Relaxed surfaces of Sr3Ba3In2Ir2O12 (R32)

Miller indices refer to the conventional cell with roughly a = 10.0 Å, c = 11.4 Å. A slab's termination, or an adsorbate's site, needn't be the most stable one. Unless it was free, the lattice is the bulk crystal's, which may come from another functional.

A (10-14) slab (12 Ba, 8 In, 8 Ir, 48 O and 12 Sr atoms), relaxed in r2SCAN:
88
Lattice="9.879 0 0 0 12.0601 0 0 0 27.7157" pbc="T T F"
O 3.911 0.245 8.347
O 5.974 6.148 8.421
Ba 8.029 7.52 8.42
Sr 1.98 1.567 8.635
O 6.377 1.753 8.891
O 3.369 7.539 9.019
O 3.869 2.783 9.111
O 6.086 8.714 9.125
Ba 3.879 10.06 9.48
Sr 5.914 4.06 9.632
Ir 4.849 1.107 9.731
In 9.69 4.173 9.663
In 0.207 10.168 9.687
Ir 5.019 7.076 9.753
O 0.606 2.238 10.55
Ba 8.053 0.972 10.615
O 9.335 8.246 10.603
O 4.076 5.503 10.714
O 5.813 11.487 10.689
Sr 1.874 7.047 10.835
O 3.329 0.573 11.014
O 6.5 6.684 11.049
O 8.15 3.705 11.207
O 1.673 9.731 11.258
O 5.516 2.015 11.481
Ba 3.033 3.3 11.52
O 0.842 4.873 11.543
O 4.389 8.062 11.467
Sr 6.826 9.302 11.45
O 9.063 10.815 11.573
Sr 1.346 0.129 12.436
Ir 9.818 3.151 12.362
Ba 8.55 6.184 12.449
Ir 0.06 9.155 12.416
In 4.936 0.129 12.519
In 4.93 6.205 12.575
O 8.93 1.515 13.237
O 0.964 7.491 13.346
Sr 6.716 3.112 13.4
Ba 3.175 9.175 13.496
O 1.497 2.571 13.623
O 4.254 4.357 13.624
O 5.639 10.337 13.567
O 8.319 8.604 13.678
O 3.38 11.862 14.038
O 9.194 4.049 14.091
O 6.436 5.835 14.093
O 0.7 10.129 14.149
Ba 8.115 11.291 14.219
Sr 1.777 5.294 14.316
O 5.904 0.915 14.37
O 3.99 6.891 14.479
In 9.87 2.201 15.141
In 9.876 8.277 15.196
Ba 3.611 2.222 15.266
Sr 6.286 8.277 15.279
Ir 4.999 11.311 15.299
Ir 4.879 5.255 15.353
O 4.124 9.651 16.143
O 9.329 0.344 16.249
O 5.782 3.533 16.173
Ba 7.973 5.106 16.195
O 0.577 6.391 16.235
Sr 1.887 11.164 16.265
O 3.211 4.701 16.508
O 6.613 10.735 16.458
O 1.561 1.722 16.667
O 8.269 7.833 16.702
Sr 6.813 1.359 16.88
O 9.015 2.903 17.002
O 0.873 8.979 17.026
O 4.396 0.16 17.113
Ba 3.114 7.434 17.101
O 5.545 6.168 17.166
Ir 0.08 1.33 17.963
Ir 9.788 7.299 17.985
In 5.146 10.298 18.029
In 4.751 4.233 18.053
Sr 0.975 4.346 18.084
Ba 8.818 10.406 18.235
O 8.809 5.623 18.605
O 1.147 11.752 18.591
O 8.309 0.867 18.697
O 1.438 6.653 18.825
Sr 6.919 6.839 19.08
Ba 3.089 0.886 19.296
O 1.034 2.258 19.294
O 8.85 8.161 19.369

A (01-12) slab (9 Ba, 6 In, 6 Ir, 36 O and 9 Sr atoms), relaxed in r2SCAN with the first 24 atoms held:
66
Lattice="6.9175 0 0 0 9.879 0 0 0 30.2497" pbc="T T F"
O 1.104 0.899 12.668
O 4.556 4.009 12.741
In 3.049 0 13.271
In 6.507 4.939 13.271
Ba 3.049 6.254 13.271
Sr 6.507 8.556 13.271
O 1.541 4.009 13.801
O 4.993 0.899 13.874
O 0.586 6.538 14.456
O 4.074 8.337 14.504
Ba 0.46 1.813 15.047
Sr 3.925 3.131 15.043
O 2.79 0.644 15.385
O 6.175 4.271 15.368
Ir 4.721 0 15.708
Ir 1.239 4.939 15.674
O 3.17 5.583 15.997
O 6.703 9.21 16.015
Ba 5.5 6.752 16.335
Sr 2.035 8.071 16.34
O 5.374 1.599 16.926
O 1.887 3.397 16.878
O 0.968 5.838 17.509
O 4.419 8.949 17.582
In 6.85 0.145 8.102
Ba 3.145 1.248 8.319
O 4.901 9.505 8.3
In 3.268 4.998 8.419
Sr 6.584 3.674 8.752
O 5.228 5.816 9.035
O 1.658 9.006 9.039
O 4.274 3.323 9.603
O 0.744 1.674 9.708
Sr 4.182 8.143 10.143
Ba 0.603 6.846 10.155
O 2.942 5.586 10.562
Ir 1.359 0.035 10.844
O 6.362 9.11 10.832
Ir 4.873 4.912 10.859
O 3.288 0.714 11.103
O 6.856 4.269 11.14
Ba 5.609 1.728 11.497
Sr 2.211 3.14 11.507
O 2.03 8.37 12
O 5.52 6.486 12.058
Ba 2.941 1.304 18.101
Sr 6.383 3.592 18.057
In 2.879 4.951 18.085
In 6.327 9.869 18.152
O 4.91 5.588 18.594
O 1.358 9.033 18.746
O 0.477 1.626 19.28
O 3.897 3.418 19.382
O 2.706 5.708 20.133
Ba 0.334 6.784 20.105
Sr 3.776 8.227 20.279
O 5.999 9.356 20.257
Ir 4.618 5.05 20.479
Ir 1.079 0.145 20.6
O 6.461 4.221 20.56
O 2.996 0.816 20.72
Sr 1.785 3.246 20.923
Ba 5.215 1.822 21.316
O 1.661 8.486 21.434
O 4.901 6.299 21.746
O 0.706 1.342 21.979

A (01-12) slab (9 Ba, 6 In, 6 Ir, 36 O and 9 Sr atoms), relaxed in r2SCAN with the first 24 atoms held:
66
Lattice="6.9175 0 0 0 9.879 0 0 0 30.2497" pbc="T T F"
O 1.104 0.899 12.668
O 4.556 4.009 12.741
In 3.049 0 13.271
In 6.507 4.939 13.271
Ba 3.049 6.254 13.271
Sr 6.507 8.556 13.271
O 1.541 4.009 13.801
O 4.993 0.899 13.874
O 0.586 6.538 14.456
O 4.074 8.337 14.504
Ba 0.46 1.813 15.047
Sr 3.925 3.131 15.043
O 2.79 0.644 15.385
O 6.175 4.271 15.368
Ir 4.721 0 15.708
Ir 1.239 4.939 15.674
O 3.17 5.583 15.997
O 6.703 9.21 16.015
Ba 5.5 6.752 16.335
Sr 2.035 8.071 16.34
O 5.374 1.599 16.926
O 1.887 3.397 16.878
O 0.968 5.838 17.509
O 4.419 8.949 17.582
In 6.886 0.189 8.024
Ba 3.166 1.255 8.312
O 4.95 9.54 8.336
In 3.272 5.002 8.419
Sr 6.594 3.677 8.752
O 5.23 5.822 9.038
O 1.661 9.018 9.041
O 4.28 3.328 9.602
O 0.763 1.686 9.717
Ba 0.604 6.858 10.147
Sr 4.193 8.153 10.137
O 2.942 5.588 10.562
Ir 1.357 0.039 10.844
Ir 4.875 4.915 10.86
O 6.368 9.104 10.873
O 3.283 0.717 11.095
O 6.857 4.274 11.142
Ba 5.611 1.725 11.484
Sr 2.212 3.146 11.5
O 2.032 8.372 11.998
O 5.518 6.486 12.061
Ba 2.939 1.306 18.099
Sr 6.381 3.594 18.057
In 2.878 4.952 18.085
In 6.329 9.87 18.15
O 4.908 5.59 18.597
O 1.359 9.029 18.744
O 0.474 1.631 19.281
O 3.895 3.417 19.384
O 2.704 5.708 20.135
Ba 0.332 6.782 20.105
Sr 3.775 8.223 20.28
O 6.003 9.357 20.256
Ir 4.615 5.051 20.482
Ir 1.079 0.143 20.595
O 6.458 4.223 20.564
O 2.992 0.813 20.713
Sr 1.78 3.246 20.924
Ba 5.216 1.827 21.316
O 1.657 8.486 21.437
O 4.899 6.302 21.747
O 0.702 1.342 21.978

A (10-11) slab (6 Ba, 4 In, 4 Ir, 24 O and 6 Sr atoms), relaxed in r2SCAN with the first 16 atoms held:
44
Lattice="6.9175 0 0 -0.1367 6.9161 0 0 0 28.9016" pbc="T T F"
Ba 5.637 3.161 12.476
O 1.541 6.344 12.585
O 3.307 2.089 13.053
Ir 1.376 1.403 13.272
O 6.312 0.711 13.521
O 1.104 3.329 13.954
Sr 3.925 6.586 14.087
O 4.993 4.173 14.815
In 3.049 3.109 15.013
Ba 0.46 5.647 15.013
O 2.023 1.144 15.212
Sr 6.507 2.164 15.94
O 2.79 5.049 16.073
O 5.374 6.81 16.505
Ir 4.721 4.816 16.754
O 4.074 2.871 16.974
O 5.256 4.18 7.969
In 3.255 3.245 8.078
Ba 0.56 5.873 8.101
O 1.833 1.699 8.296
Sr 6.568 2.346 9.189
O 2.869 5.115 9.195
O 5.618 6.915 9.567
Ir 4.861 4.942 9.809
O 4.198 3.013 10.111
O -0.071 4.686 10.436
Ba 3.176 0.651 10.492
O 0.728 1.694 11.307
Sr 2.178 4.076 11.561
In 6.515 6.632 11.57
O 4.56 5.63 11.787
Ba 3.071 0.551 17.463
O 6.687 4.514 17.473
O 0.609 1.464 18.122
In 6.393 6.436 18.499
Sr 2.041 4.044 18.572
O 4.375 5.452 18.761
O 1.472 6.335 19.447
Ba 5.422 3.084 19.524
O 3.078 2.003 19.841
Ir 1.13 1.442 20.062
O 6.077 0.675 20.247
Sr 3.644 6.805 20.686
O 0.788 3.1 20.83
